Relaxed structures from a DFT study of an O vacancy in a stack of monoclinic HfO2(001) between TiN(111) electrodes

They can include metastable forms and reference structures, such as a clean host or a free molecule. Learned potentials proposed many of the starting structures, and made any amorphous part.

A periodic cell (Hf72N60O143Ti80, net moment 0.4 μB), relaxed in r2SCAN:
355
Lattice="15.3412 0 0 0 10.3626 0 -0.6477 1.15 25.4566" pbc="T T T"
Ti 14.106 2.772 0.002
Ti 6.425 5.37 0.001
Ti 4.855 7.962 0.018
Ti 9.407 0.086 0.137
Ti 0.283 0.216 0.081
Ti 6.444 0.166 0.08
Ti 1.74 2.718 0.111
Ti 4.876 2.7 0.062
Ti 7.955 2.78 0.095
Ti 9.414 5.332 0.114
Ti 0.241 5.402 0.099
Ti 1.739 7.936 0.119
Ti 7.898 7.947 0.069
N 1.851 0.998 1.141
N 11.03 1.016 1.133
N 14.074 1.049 1.136
N 3.339 3.595 1.136
N 6.397 3.629 1.139
N 12.547 3.646 1.124
N 1.833 6.18 1.117
N 4.85 6.191 1.126
N 11.022 6.198 1.106
N 14.035 6.236 1.139
N 0.23 8.805 1.148
N 12.528 8.824 1.107
N 4.852 1.004 1.154
N 7.933 1.031 1.226
N 0.259 3.618 1.158
N 9.491 3.595 1.172
N 7.927 6.205 1.177
N 9.473 8.745 1.184
N 3.324 8.772 1.16
N 6.405 8.772 1.175
Ti 3.333 1.841 2.335
Ti 12.555 1.877 2.291
Ti 1.823 4.484 2.335
Ti 4.861 4.461 2.301
Ti 11.03 4.479 2.314
Ti 14.052 4.478 2.313
Ti 3.329 7.026 2.312
Ti 12.535 7.05 2.274
Ti 4.866 9.646 2.337
Ti 1.814 9.655 2.339
Ti 11.019 9.659 2.342
Ti 14.053 9.658 2.305
Ti 0.273 1.879 2.386
Ti 6.42 1.892 2.379
Ti 9.455 1.906 2.376
Ti 7.917 4.478 2.37
Ti 6.41 7.039 2.363
Ti 0.25 7.075 2.367
Ti 9.469 7.079 2.35
Ti 7.937 9.639 2.394
N 12.532 0.171 3.565
N 1.798 2.728 3.598
N 4.86 2.737 3.583
N 7.942 2.754 3.618
N 11.016 2.758 3.585
N 14.061 2.755 3.568
N 0.261 5.328 3.582
N 3.328 5.326 3.579
N 6.394 5.33 3.588
N 9.479 5.334 3.603
N 12.533 5.355 3.561
N 1.796 7.907 3.594
N 4.864 7.911 3.581
N 7.94 7.916 3.614
N 11.01 7.933 3.585
N 14.052 7.938 3.563
N 0.258 10.505 3.585
N 3.326 10.503 3.589
N 6.397 10.512 3.599
N 9.486 10.517 3.61
Ti 4.855 0.991 4.824
Ti 7.931 1.03 4.833
Ti 14.071 1.031 4.809
Ti 0.267 3.623 4.808
Ti 3.318 3.583 4.81
Ti 6.404 3.601 4.826
Ti 12.531 3.607 4.825
Ti 1.778 6.175 4.841
Ti 4.848 6.168 4.809
Ti 7.935 6.216 4.835
Ti 11.003 6.225 4.848
Ti 14.076 6.215 4.804
Ti 0.267 8.802 4.803
Ti 3.317 8.761 4.821
Ti 6.402 8.782 4.833
Ti 12.536 8.787 4.822
Ti 1.783 0.992 4.851
Ti 11.008 1.046 4.853
Ti 9.465 3.613 4.867
Ti 9.464 8.793 4.872
N 0.262 1.845 6.024
N 3.331 1.849 6.027
N 6.399 1.857 6.017
N 9.489 1.886 6.025
N 12.499 1.929 6.043
N 1.806 4.429 6.028
N 4.847 4.485 5.997
N 11.01 4.487 6.037
N 14.078 4.47 6.001
N 0.261 7.026 6.022
N 3.333 7.03 6.024
N 6.393 7.035 6.015
N 9.491 7.067 6.025
N 12.503 7.108 6.039
N 1.805 9.609 6.03
N 14.08 9.648 6
N 4.842 9.664 5.999
N 11.011 9.668 6.035
N 7.918 4.463 6.052
N 7.92 9.643 6.055
Ti 1.785 2.702 7.143
Ti 14.084 2.708 7.093
Ti 4.899 2.771 7.068
Ti 6.403 5.288 7.128
Ti 9.456 5.372 7.133
Ti 12.612 5.363 7.075
Ti 1.782 7.88 7.142
Ti 4.902 7.95 7.069
Ti 14.085 7.889 7.094
Ti 6.4 10.468 7.125
Ti 12.614 10.544 7.075
Ti 9.456 10.555 7.135
Ti 7.929 2.688 7.201
Ti 0.257 5.244 7.154
Ti 3.347 5.296 7.177
Ti 7.929 7.865 7.198
Ti 0.253 10.425 7.157
Ti 3.346 10.476 7.181
Ti 11.008 2.834 7.277
Ti 11.008 8.013 7.271
O 13.957 1.056 8.433
O 3.352 3.428 8.39
O 13.953 6.24 8.435
O 3.351 8.609 8.388
O 6.269 3.537 8.461
O 6.272 8.718 8.46
O 7.927 0.88 8.553
O 0.429 3.53 8.552
O 7.921 6.066 8.553
O 0.429 8.712 8.554
O 11.206 2.877 9.313
O 11.207 8.057 9.304
Hf 4.229 1.766 9.641
Hf 4.231 6.949 9.642
Hf 9.522 1.877 9.695
Hf 9.52 7.059 9.688
Hf 2.165 4.516 9.808
Hf 2.158 9.697 9.808
Hf 15.008 2.067 9.866
Hf 7.289 4.516 9.946
Hf 12.242 4.484 9.885
Hf 15.009 7.245 9.867
Hf 7.287 9.7 9.947
Hf 12.243 9.661 9.87
O 5.594 0.487 10.32
O 5.599 5.673 10.322
O 10.654 5.575 10.437
O 10.626 10.713 10.404
O 0.574 5.577 10.461
O 0.563 10.757 10.462
O 13.775 3.397 10.832
O 13.782 8.59 10.822
O 3.538 3.311 10.975
O 8.751 3.347 10.957
O 3.533 8.493 10.974
O 8.742 8.521 10.952
O 3.155 0.711 11.183
O 8.284 0.773 11.241
O 13.489 0.835 11.193
O 3.161 5.893 11.187
O 8.29 5.954 11.243
O 13.505 6.003 11.196
O 0.986 3.197 11.39
O 0.978 8.381 11.402
O 6.308 3.543 11.593
O 6.305 8.725 11.599
O 11.498 3.695 11.885
O 11.499 8.863 11.898
Hf 4.726 4.775 12.134
Hf 14.917 4.77 12.134
Hf 4.722 9.958 12.134
Hf 14.901 9.957 12.131
Hf 9.843 4.825 12.236
Hf 9.842 9.991 12.232
Hf 2.422 2.201 12.55
Hf 2.423 7.386 12.549
Hf 7.567 2.234 12.576
Hf 12.678 2.227 12.56
Hf 7.562 7.414 12.579
Hf 12.668 7.401 12.556
O 5.953 1.003 12.945
O 11.009 1.122 12.929
O 0.871 0.888 12.998
O 0.881 6.072 13.002
O 5.959 6.177 12.953
O 11.035 6.306 12.987
O 4.018 3.313 13.522
O 14.265 3.266 13.495
O 4.013 8.494 13.524
O 14.205 8.463 13.516
O 9.137 3.315 13.578
O 9.129 8.492 13.58
O 3.576 0.674 13.779
O 8.678 0.673 13.827
O 13.824 5.792 13.809
O 3.578 5.857 13.787
O 8.7 5.862 13.835
O 13.797 10.978 13.805
O 1.603 3.023 14.279
O 1.589 8.215 14.271
O 6.744 3.008 14.351
O 6.736 8.187 14.352
O 11.962 2.869 14.503
Hf -0.011 1.733 14.764
Hf 5.124 1.773 14.763
Hf 10.248 1.773 14.799
Hf -0.001 6.921 14.768
Hf 5.122 6.952 14.771
Hf 10.269 6.972 14.812
Hf 2.887 4.369 15.173
Hf 8.017 4.378 15.211
Hf 13.139 4.352 15.216
Hf 13.091 9.469 15.163
Hf 2.885 9.553 15.175
Hf 8.009 9.552 15.209
O 11.453 5.495 15.534
O 11.41 10.587 15.466
O 1.273 5.583 15.585
O 6.371 5.57 15.578
O 6.368 10.743 15.57
O 1.269 10.752 15.577
O 14.705 3.248 16.143
O 4.452 3.259 16.136
O 4.45 8.438 16.141
O 14.688 8.424 16.141
O 9.583 3.263 16.178
O 9.583 8.44 16.182
O 4.003 5.9 16.423
O 9.114 5.907 16.444
O 14.242 5.902 16.436
O 4 11.081 16.405
O 9.117 11.092 16.416
O 14.24 11.092 16.427
O 2.1 3.615 16.985
O 7.199 3.601 16.999
O 2.095 8.789 16.99
O 7.211 8.783 17.016
O 12.365 8.837 17.049
O 12.399 3.705 17.118
Hf 0.464 4.808 17.408
Hf 5.561 4.794 17.4
Hf 10.683 4.803 17.412
Hf 0.447 9.989 17.398
Hf 5.556 9.971 17.392
Hf 10.669 9.964 17.386
Hf 3.323 2.204 17.805
Hf 8.449 2.209 17.817
Hf 13.592 2.206 17.824
Hf 3.322 7.386 17.82
Hf 8.456 7.385 17.841
Hf 13.58 7.388 17.836
O 11.866 1.098 18.082
O 11.861 6.304 18.124
O 1.674 1.038 18.171
O 6.819 0.983 18.218
O 1.685 6.21 18.198
O 6.819 6.171 18.231
O -0.196 3.329 18.772
O 4.888 3.315 18.762
O 10.008 3.307 18.777
O -0.204 8.509 18.79
O 4.889 8.494 18.767
O 10.011 8.502 18.798
O 9.551 5.842 19.044
O 4.442 11.037 19.025
O 9.529 11.009 19.002
O 4.448 5.858 19.064
O 14.674 5.857 19.056
O 14.67 11.024 19.057
O 2.537 2.947 19.633
O 7.625 2.974 19.606
O 12.864 2.824 19.741
O 12.838 8.046 19.75
O 2.532 8.121 19.653
O 7.641 8.141 19.655
Hf 11.145 1.719 19.981
Hf 6.012 1.757 20.017
Hf 6.029 6.927 20.044
Hf 11.134 6.926 20.027
Hf 0.882 1.778 20.051
Hf 0.873 6.963 20.069
Hf 8.904 4.349 20.439
Hf 3.724 4.378 20.428
Hf 14.018 4.37 20.442
Hf 3.73 9.564 20.412
Hf 8.877 9.584 20.443
Hf 14.022 9.557 20.476
O 12.321 5.47 20.682
O 12.319 10.621 20.707
O 2.103 5.562 20.817
O 2.11 10.734 20.784
O 7.287 5.581 20.951
O 7.246 10.761 20.962
O 10.549 3.288 21.317
O 0.205 3.227 21.413
O 5.293 3.227 21.372
O 5.315 8.418 21.372
O 10.456 8.458 21.403
O 0.189 8.397 21.473
O 9.947 11.065 21.548
O 4.872 11.055 21.637
O 4.913 5.834 21.715
O -0.27 5.857 21.71
O 9.95 5.876 21.659
O -0.266 11.043 21.691
O 8.099 3.461 22.166
O 2.93 3.657 22.234
O 7.999 8.708 22.291
O 2.986 8.872 22.263
O 13.263 3.833 22.364
O 13.27 9.058 22.488
Hf 6.434 4.59 22.618
Hf 1.272 4.754 22.718
Hf 11.526 4.776 22.682
Hf 1.315 9.947 22.739
Hf 6.321 9.855 22.655
Hf 11.452 9.931 22.696
Hf 14.045 2.039 22.86
Hf 4.031 2.143 22.943
Hf 9.68 2.298 22.943
Hf 4.103 7.323 22.93
Hf 14.078 7.257 22.913
Hf 9.403 7.453 22.939
O 12.112 1.472 23.108
O 12.17 6.618 23.174
O 2.261 1.255 23.331
O 2.477 6.272 23.323
O 5.663 3.121 24.069
O 5.718 8.306 24.089
O -0.123 3.069 24.192
O 7.347 5.624 24.157
O 4.523 10.801 24.24
O 7.251 10.785 24.236
O 10.12 10.933 24.236
O 8.718 2.961 24.543
Ti 11.93 1.303 25.252
Ti 2.652 6.414 25.336
Ti 11.922 6.497 25.272
Ti 2.68 1.196 25.356
Ti 10.384 3.897 25.422
Ti 10.342 9.106 25.41
Ti 13.433 9.13 25.413

A periodic cell (Hf72N60O143Ti80, net moment 0.7 μB), relaxed in HSE06:
355
Lattice="15.3412 0 0 0 10.3626 0 -0.6477 1.15 25.4566" pbc="T T T"
Ti 6.42 5.38 0.048
Ti 4.822 7.982 0.045
Ti 14.068 7.981 0.014
Ti 0.263 0.225 0.128
Ti 6.431 0.17 0.119
Ti 1.712 2.719 0.134
Ti 4.854 2.701 0.108
Ti 7.947 2.767 0.122
Ti 14.084 2.777 0.055
Ti 9.395 5.338 0.143
Ti 0.22 5.412 0.116
Ti 7.863 7.963 0.111
Ti 9.398 0.104 0.173
Ti 1.727 7.941 0.155
N 11.018 1.022 1.146
N 1.815 6.19 1.146
N 11.007 6.198 1.123
N 12.515 8.831 1.141
N 1.839 1.01 1.168
N 4.828 1.016 1.187
N 7.916 1.023 1.248
N 14.061 1.05 1.171
N 0.249 3.618 1.187
N 3.319 3.59 1.152
N 6.39 3.635 1.159
N 9.487 3.601 1.188
N 12.531 3.656 1.158
N 4.835 6.194 1.151
N 7.915 6.212 1.197
N 14.018 6.24 1.176
N 0.213 8.804 1.184
N 3.304 8.782 1.185
N 6.386 8.77 1.204
N 9.457 8.755 1.198
Ti 12.541 1.88 2.288
Ti 1.827 4.489 2.314
Ti 4.823 4.457 2.303
Ti 11.023 4.481 2.326
Ti 14.04 4.485 2.33
Ti 3.319 7.038 2.316
Ti 9.445 7.078 2.334
Ti 12.505 7.052 2.267
Ti 4.847 9.648 2.326
Ti 1.797 9.656 2.332
Ti 11.011 9.663 2.346
Ti 14.038 9.665 2.328
Ti 3.298 1.84 2.351
Ti 0.264 1.878 2.407
Ti 6.428 1.898 2.391
Ti 9.429 1.914 2.354
Ti 7.888 4.495 2.383
Ti 6.405 7.036 2.366
Ti 0.23 7.08 2.396
Ti 7.921 9.658 2.412
N 9.472 0.163 3.611
N 12.515 0.177 3.569
N 1.785 2.736 3.606
N 4.843 2.741 3.585
N 7.927 2.762 3.623
N 11.006 2.764 3.583
N 14.041 2.764 3.576
N 0.248 5.331 3.578
N 3.311 5.329 3.584
N 6.378 5.338 3.59
N 9.462 5.342 3.603
N 12.516 5.362 3.564
N 1.779 7.914 3.601
N 4.844 7.91 3.585
N 7.926 7.921 3.614
N 10.999 7.936 3.581
N 14.035 7.946 3.569
N 0.242 10.509 3.59
N 3.307 10.508 3.597
N 6.378 10.522 3.604
Ti 4.868 0.966 4.82
Ti 7.931 1.065 4.839
Ti 10.99 1.055 4.843
Ti 14.032 1.059 4.831
Ti 3.297 3.581 4.825
Ti 6.363 3.616 4.836
Ti 12.537 3.594 4.833
Ti 0.273 3.661 4.793
Ti 1.752 6.137 4.835
Ti 4.856 6.143 4.8
Ti 10.99 6.232 4.84
Ti 14.038 6.239 4.821
Ti 7.941 6.255 4.847
Ti 0.273 8.841 4.803
Ti 3.291 8.761 4.83
Ti 6.361 8.796 4.834
Ti 12.547 8.773 4.826
Ti 1.749 0.955 4.854
Ti 9.439 3.605 4.857
Ti 9.443 8.783 4.868
N 0.252 1.846 6.016
N 3.32 1.853 6.022
N 6.38 1.86 6.002
N 9.496 1.897 5.992
N 12.461 1.937 6.029
N 1.803 4.436 6.008
N 4.807 4.49 5.976
N 7.896 4.467 6.033
N 10.998 4.498 6.011
N 14.07 4.475 5.98
N 0.252 7.026 6.012
N 3.323 7.036 6.017
N 6.374 7.038 5.998
N 9.504 7.076 5.997
N 12.466 7.114 6.025
N 1.804 9.616 6.014
N 7.899 9.646 6.035
N 4.801 9.666 5.977
N 10.998 9.679 6.009
N 14.069 9.652 5.981
Ti 4.923 7.977 7.049
Ti 1.746 2.742 7.106
Ti 14.061 2.702 7.075
Ti 4.917 2.8 7.052
Ti 0.255 5.205 7.128
Ti 3.331 5.302 7.135
Ti 6.371 5.263 7.101
Ti 9.434 5.396 7.093
Ti 12.626 5.381 7.054
Ti 1.748 7.916 7.107
Ti 14.058 7.881 7.075
Ti 0.251 10.382 7.131
Ti 6.369 10.446 7.097
Ti 3.331 10.481 7.139
Ti 9.434 10.583 7.094
Ti 12.624 10.563 7.055
Ti 7.934 2.661 7.161
Ti 10.993 2.848 7.233
Ti 7.931 7.84 7.156
Ti 10.992 8.026 7.225
O 13.948 1.071 8.407
O 3.328 3.401 8.369
O 6.263 3.538 8.437
O 13.947 6.253 8.408
O 3.329 8.583 8.367
O 6.266 8.721 8.434
O 7.922 0.879 8.534
O 0.414 3.529 8.538
O 7.914 6.065 8.531
O 0.413 8.71 8.539
O 11.201 2.883 9.259
O 11.198 8.064 9.25
Hf 4.24 1.752 9.62
Hf 4.24 6.933 9.62
Hf 9.538 1.861 9.661
Hf 9.535 7.042 9.654
Hf 15.013 2.053 9.845
Hf 2.182 4.508 9.793
Hf 15.015 7.232 9.847
Hf 2.175 9.689 9.793
Hf 7.299 4.511 9.914
Hf 12.239 4.463 9.866
Hf 12.24 9.637 9.851
Hf 7.299 9.693 9.915
O 5.607 0.483 10.307
O 5.611 5.669 10.309
O 10.694 5.599 10.448
O 10.669 10.739 10.416
O 0.598 5.578 10.452
O 0.588 10.758 10.452
O 13.787 3.398 10.814
O 13.795 8.589 10.803
O 8.757 3.335 10.925
O 8.749 8.508 10.922
O 3.55 3.297 10.959
O 3.545 8.479 10.957
O 3.176 0.698 11.172
O 8.308 0.759 11.22
O 13.523 0.836 11.184
O 3.181 5.88 11.176
O 8.312 5.939 11.221
O 13.537 6.005 11.186
O 1.002 3.193 11.371
O 0.995 8.378 11.381
O 6.325 3.54 11.571
O 6.323 8.721 11.576
O 11.492 3.655 11.835
O 11.496 8.823 11.848
Hf 4.746 4.765 12.12
Hf 14.937 4.762 12.12
Hf 4.743 9.947 12.12
Hf 14.921 9.95 12.116
Hf 9.858 4.813 12.215
Hf 9.86 9.978 12.214
Hf 2.434 2.189 12.54
Hf 2.435 7.374 12.539
Hf 7.579 2.223 12.558
Hf 12.688 2.216 12.552
Hf 7.575 7.404 12.56
Hf 12.677 7.389 12.55
O 5.968 0.995 12.939
O 11.04 1.086 12.943
O 5.973 6.169 12.946
O 0.887 0.882 12.995
O 0.895 6.067 12.997
O 11.063 6.27 12.999
O 4.024 3.308 13.51
O 14.27 3.261 13.482
O 4.02 8.489 13.512
O 14.21 8.46 13.501
O 9.142 3.307 13.557
O 9.137 8.483 13.561
O 3.597 0.67 13.775
O 8.7 0.667 13.814
O 13.847 5.788 13.803
O 3.599 5.853 13.781
O 8.721 5.854 13.822
O 13.821 10.974 13.801
O 1.616 3.022 14.263
O 6.757 3.004 14.33
O 1.603 8.213 14.256
O 6.75 8.184 14.331
O 11.959 2.89 14.468
Hf 0.006 1.732 14.759
Hf 5.141 1.771 14.756
Hf 10.261 1.77 14.788
Hf 0.016 6.919 14.762
Hf 5.138 6.951 14.762
Hf 10.283 6.967 14.803
Hf 2.898 4.367 15.17
Hf 8.024 4.375 15.203
Hf 13.148 4.352 15.212
Hf 8.018 9.55 15.2
Hf 13.101 9.468 15.158
Hf 2.896 9.55 15.172
O 11.473 5.507 15.548
O 11.438 10.608 15.485
O 1.289 5.583 15.588
O 6.385 5.568 15.578
O 6.382 10.742 15.572
O 1.287 10.755 15.582
O 14.709 3.248 16.137
O 4.459 3.255 16.131
O 4.458 8.435 16.135
O 14.693 8.421 16.132
O 9.586 3.26 16.168
O 9.587 8.438 16.17
O 4.023 5.898 16.425
O 9.131 5.905 16.439
O 14.263 5.898 16.436
O 4.021 11.078 16.41
O 9.134 11.089 16.411
O 14.265 11.092 16.431
O 2.111 3.608 16.976
O 7.209 3.595 16.988
O 2.106 8.782 16.98
O 7.22 8.777 17.004
O 12.365 8.815 17.024
O 12.397 3.683 17.092
Hf 0.482 4.807 17.41
Hf 5.575 4.789 17.398
Hf 10.696 4.798 17.408
Hf 0.467 9.99 17.4
Hf 5.573 9.967 17.394
Hf 10.686 9.964 17.38
Hf 3.333 2.202 17.812
Hf 8.456 2.205 17.819
Hf 13.603 2.206 17.827
Hf 3.332 7.385 17.825
Hf 8.463 7.381 17.839
Hf 13.59 7.387 17.836
O 11.891 1.079 18.104
O 11.888 6.279 18.144
O 1.693 1.03 18.191
O 6.829 0.981 18.228
O 1.702 6.206 18.211
O 6.831 6.166 18.239
O -0.19 3.331 18.773
O 4.894 3.315 18.767
O 10.009 3.308 18.775
O -0.198 8.511 18.786
O 4.894 8.497 18.771
O 10.013 8.501 18.789
O 9.569 5.841 19.044
O 4.462 11.04 19.045
O 9.552 11.011 19.003
O 4.466 5.859 19.074
O 14.695 5.862 19.064
O 14.693 11.032 19.069
O 2.543 2.958 19.629
O 7.635 2.974 19.606
O 2.54 8.135 19.649
O 7.652 8.141 19.649
O 12.858 2.857 19.718
O 12.836 8.074 19.723
Hf 11.158 1.727 19.986
Hf 6.029 1.757 20.031
Hf 6.044 6.927 20.049
Hf 11.152 6.926 20.026
Hf 0.895 1.785 20.065
Hf 0.884 6.974 20.075
Hf 3.731 4.381 20.44
Hf 8.913 4.355 20.448
Hf 3.736 9.57 20.431
Hf 8.903 9.579 20.439
Hf 14.026 4.376 20.453
Hf 14.026 9.565 20.483
O 12.356 5.509 20.728
O 12.347 10.664 20.74
O 2.117 5.577 20.839
O 2.124 10.746 20.813
O 7.291 5.576 20.966
O 7.267 10.75 20.962
O 10.549 3.29 21.328
O 0.209 3.237 21.422
O 5.291 3.221 21.387
O 5.322 8.412 21.385
O 10.477 8.463 21.394
O 0.188 8.405 21.473
O 9.962 11.066 21.558
O 4.926 5.834 21.74
O -0.26 5.867 21.734
O 9.967 5.879 21.659
O -0.259 11.049 21.718
O 4.902 11.046 21.68
O 8.101 3.46 22.17
O 2.929 3.649 22.233
O 13.257 3.808 22.348
O 8.036 8.689 22.281
O 2.988 8.865 22.268
O 13.257 9.034 22.451
Hf 6.441 4.577 22.629
Hf 6.374 9.83 22.644
Hf 1.292 4.771 22.721
Hf 11.541 4.774 22.708
Hf 11.462 9.939 22.714
Hf 1.322 9.944 22.76
Hf 14.037 2.036 22.899
Hf 14.058 7.258 22.942
Hf 4.02 2.14 22.978
Hf 9.684 2.302 22.964
Hf 4.112 7.331 22.957
Hf 9.46 7.459 22.959
O 12.104 1.468 23.152
O 12.134 6.634 23.208
O 2.49 6.276 23.349
O 2.254 1.251 23.357
O 5.639 3.133 24.094
O 5.707 8.329 24.109
O -0.151 3.062 24.236
O 7.292 5.603 24.201
O 4.471 10.84 24.324
O 7.216 10.771 24.261
O 10.1 10.951 24.263
O 8.701 2.961 24.556
Ti 11.921 1.302 25.286
Ti 11.92 6.496 25.306
Ti 2.649 1.197 25.385
Ti 10.388 3.899 25.433
Ti 2.638 6.422 25.35
Ti 10.337 9.122 25.423
